Relaxed surfaces of Cu4Se5S (Pmmn)

Miller indices refer to the conventional cell with roughly a = 7.7 Å, b = 8.0 Å, c = 6.4 Å. A slab's termination, or an adsorbate's site, needn't be the most stable one. Unless it was free, the lattice is the bulk crystal's, which may come from another functional.

A (100) slab with O added as an adsorbate (16 Cu, 1 O, 4 S and 20 Se atoms), relaxed in r2SCAN with the first 22 atoms held:
41
Lattice="6.3346 0 0 0 8.0543 0 0 0 29.2541" pbc="T T F"
Se 5.229 0.809 5.933
Se 5.229 3.219 5.933
Cu 3.48 2.014 6.953
Se 5.364 6.041 7.431
Cu 0.236 0.076 7.764
S 1.522 2.014 7.789
Cu 0.236 3.951 7.764
Cu 3.98 6.041 9.338
Se 1.734 4.859 9.449
Se 1.734 7.223 9.449
Se 4.961 0.833 9.726
Cu 2.773 2.014 9.661
Se 4.961 3.195 9.726
S 5.092 6.041 11.321
Cu 0.073 4.101 11.48
Cu 0.073 7.98 11.48
Se 1.434 2.014 11.61
Cu 3.721 6.041 13.072
Se 1.543 4.859 13.28
Se 1.543 7.223 13.28
Se 4.791 0.832 13.474
Se 4.791 3.195 13.474
Cu 2.613 2.061 13.688
Se 4.917 6.041 15.124
Cu 6.274 0.07 15.259
Cu 6.266 3.953 15.323
S 1.235 2.008 15.432
Cu 3.534 6.198 17.008
Se 1.373 7.246 17.041
Se 1.359 4.865 17.139
Se 4.56 3.189 17.248
Se 4.61 0.845 17.337
Cu 2.324 2.113 17.426
S 4.752 6.133 18.852
Cu 6.004 4.179 18.987
Cu 6.228 7.969 18.981
Se 0.939 2.109 19.33
Cu 3.444 6.193 20.654
Se 1.286 6.98 20.877
Se 0.063 4.95 21.294
O 4.857 5.516 21.763

A (100) slab with O added as an adsorbate (16 Cu, 1 O, 4 S and 20 Se atoms), relaxed in r2SCAN with the first 22 atoms held:
41
Lattice="6.3346 0 0 0 8.0543 0 0 0 29.2541" pbc="T T F"
Se 5.229 0.809 5.933
Se 5.229 3.219 5.933
Cu 3.48 2.014 6.953
Se 5.364 6.041 7.431
Cu 0.236 0.076 7.764
S 1.522 2.014 7.789
Cu 0.236 3.951 7.764
Cu 3.98 6.041 9.338
Se 1.734 4.859 9.449
Se 1.734 7.223 9.449
Se 4.961 0.833 9.726
Cu 2.773 2.014 9.661
Se 4.961 3.195 9.726
S 5.092 6.041 11.321
Cu 0.073 4.101 11.48
Cu 0.073 7.98 11.48
Se 1.434 2.014 11.61
Cu 3.721 6.041 13.072
Se 1.543 4.859 13.28
Se 1.543 7.223 13.28
Se 4.791 0.832 13.474
Se 4.791 3.195 13.474
Cu 2.622 2.018 13.683
Se 5.029 6.042 15.085
Cu 6.282 0.109 15.286
Cu 6.279 3.921 15.289
S 1.26 2.015 15.442
Cu 3.561 6.042 16.857
Se 1.443 4.822 17.173
Se 1.442 7.261 17.176
Se 4.56 0.828 17.292
Se 4.56 3.194 17.301
Cu 2.279 2.018 17.481
S 4.682 6.038 18.812
Cu 5.928 4.067 19.065
Cu 5.924 8.016 19.063
Cu 1.665 6.041 19.332
Se 0.882 2.015 19.393
O 3.602 6.036 19.908
Se 0.542 4.846 21.08
Se 0.546 7.242 21.074

A (100) slab with O added as an adsorbate (16 Cu, 1 O, 4 S and 20 Se atoms), relaxed in r2SCAN with the first 22 atoms held:
41
Lattice="6.3346 0 0 0 8.0543 0 0 0 29.2541" pbc="T T F"
Se 5.229 0.809 5.933
Se 5.229 3.219 5.933
Cu 3.48 2.014 6.953
Se 5.364 6.041 7.431
Cu 0.236 0.076 7.764
S 1.522 2.014 7.789
Cu 0.236 3.951 7.764
Cu 3.98 6.041 9.338
Se 1.734 4.859 9.449
Se 1.734 7.223 9.449
Se 4.961 0.833 9.726
Cu 2.773 2.014 9.661
Se 4.961 3.195 9.726
S 5.092 6.041 11.321
Cu 0.073 4.101 11.48
Cu 0.073 7.98 11.48
Se 1.434 2.014 11.61
Cu 3.721 6.041 13.072
Se 1.543 4.859 13.28
Se 1.543 7.223 13.28
Se 4.791 0.832 13.474
Se 4.791 3.195 13.474
Cu 2.548 2.047 13.779
Se 4.876 6.041 15.136
Cu 6.326 8.052 15.143
Cu 6.278 4.002 15.215
S 1.128 2.013 15.569
Se 1.308 7.223 16.947
Se 1.302 4.852 16.99
Cu 3.527 6.001 17.073
Se 4.492 0.939 17.655
Cu 1.822 1.906 17.721
Se 4.377 3.297 17.678
O 3.125 0.691 18.776
S 4.795 6.207 18.971
Cu 6.084 0.071 19.141
Cu 6.028 4.29 19.118
Cu 2.812 6.977 19.598
Se 0.648 2.21 19.756
Se 1.48 5.173 20.56
Se 0.995 7.438 21.015

A (100) slab with O added as an adsorbate (16 Cu, 1 O, 4 S and 20 Se atoms), relaxed in r2SCAN with the first 22 atoms held:
41
Lattice="6.3346 0 0 0 8.0543 0 0 0 29.2541" pbc="T T F"
Se 5.229 0.809 5.933
Se 5.229 3.219 5.933
Cu 3.48 2.014 6.953
Se 5.364 6.041 7.431
Cu 0.236 0.076 7.764
S 1.522 2.014 7.789
Cu 0.236 3.951 7.764
Cu 3.98 6.041 9.338
Se 1.734 4.859 9.449
Se 1.734 7.223 9.449
Se 4.961 0.833 9.726
Cu 2.773 2.014 9.661
Se 4.961 3.195 9.726
S 5.092 6.041 11.321
Cu 0.073 4.101 11.48
Cu 0.073 7.98 11.48
Se 1.434 2.014 11.61
Cu 3.721 6.041 13.072
Se 1.543 4.859 13.28
Se 1.543 7.223 13.28
Se 4.791 0.832 13.474
Se 4.791 3.195 13.474
Cu 2.623 2.014 13.692
Se 4.907 6.041 15.143
Cu 6.268 0.054 15.276
Cu 6.268 3.973 15.276
S 1.213 2.014 15.409
Se 1.403 4.854 17.046
Se 1.403 7.228 17.046
Cu 3.586 6.041 17.098
Se 4.66 0.819 17.336
Cu 2.474 2.014 17.251
Se 4.66 3.208 17.336
Cu 6.128 4.168 19.029
S 4.786 6.041 18.997
Cu 6.128 7.913 19.029
Se 0.968 2.014 19.167
Cu 2.855 6.041 19.877
O 1.931 2.014 20.534
Se 1.095 4.851 20.901
Se 1.095 7.23 20.901

A (100) slab with O2H added as an adsorbate (16 Cu, 1 H, 2 O, 4 S and 20 Se atoms), relaxed in r2SCAN with the first 22 atoms held:
43
Lattice="6.3346 0 0 0 8.0543 0 0 0 29.2541" pbc="T T F"
Se 5.229 0.809 5.933
Se 5.229 3.219 5.933
Cu 3.48 2.014 6.953
Se 5.364 6.041 7.431
Cu 0.236 0.076 7.764
S 1.522 2.014 7.789
Cu 0.236 3.951 7.764
Cu 3.98 6.041 9.338
Se 1.734 4.859 9.449
Se 1.734 7.223 9.449
Se 4.961 0.833 9.726
Cu 2.773 2.014 9.661
Se 4.961 3.195 9.726
S 5.092 6.041 11.321
Cu 0.073 4.101 11.48
Cu 0.073 7.98 11.48
Se 1.434 2.014 11.61
Cu 3.721 6.041 13.072
Se 1.543 4.859 13.28
Se 1.543 7.223 13.28
Se 4.791 0.832 13.474
Se 4.791 3.195 13.474
Cu 2.626 2.028 13.676
Se 4.903 6.058 15.145
Cu 6.28 0.068 15.255
Cu 6.295 3.973 15.283
S 1.245 2.007 15.407
Se 1.407 7.239 16.999
Cu 3.592 6.221 17.101
Se 4.638 3.244 17.179
Se 1.328 4.878 17.17
Se 4.616 0.911 17.357
Cu 2.379 2.219 17.363
S 4.8 6.213 18.972
Cu 6.257 8.016 18.975
Cu 5.974 4.149 19.091
Se 1.011 2.105 19.289
Cu 3.095 5.465 20.208
O 4.209 3.932 20.301
H 3.177 2.357 20.47
Se 1.449 7.145 20.689
Se 0.992 4.874 21.014
O 3.836 2.785 21.054

A (100) slab (16 Cu, 4 S and 20 Se atoms), relaxed in r2SCAN with the first 22 atoms held:
40
Lattice="6.3346 0 0 0 8.0543 0 0 0 29.2541" pbc="T T F"
Se 5.229 0.809 5.933
Se 5.229 3.219 5.933
Cu 3.48 2.014 6.953
Se 5.364 6.041 7.431
Cu 0.236 0.076 7.764
S 1.522 2.014 7.789
Cu 0.236 3.951 7.764
Cu 3.98 6.041 9.338
Se 1.734 4.859 9.449
Se 1.734 7.223 9.449
Se 4.961 0.833 9.726
Cu 2.773 2.014 9.661
Se 4.961 3.195 9.726
S 5.092 6.041 11.321
Cu 0.073 4.101 11.48
Cu 0.073 7.98 11.48
Se 1.434 2.014 11.61
Cu 3.721 6.041 13.072
Se 1.543 4.859 13.28
Se 1.543 7.223 13.28
Se 4.791 0.832 13.474
Se 4.791 3.195 13.474
Cu 2.615 2.014 13.686
Se 4.899 6.037 15.146
Cu 6.261 0.072 15.276
Cu 6.258 3.953 15.277
S 1.241 2.015 15.431
Se 1.368 4.857 17.033
Se 1.376 7.218 17.032
Cu 3.564 6.045 17.097
Se 4.599 0.827 17.31
Se 4.602 3.191 17.318
Cu 2.355 2.027 17.415
Cu 6.101 4.101 18.999
S 4.814 6.039 18.969
Cu 6.102 7.975 18.991
Se 0.974 2.011 19.326
Cu 2.858 6.042 19.808
Se 1.112 4.833 20.828
Se 1.103 7.243 20.825
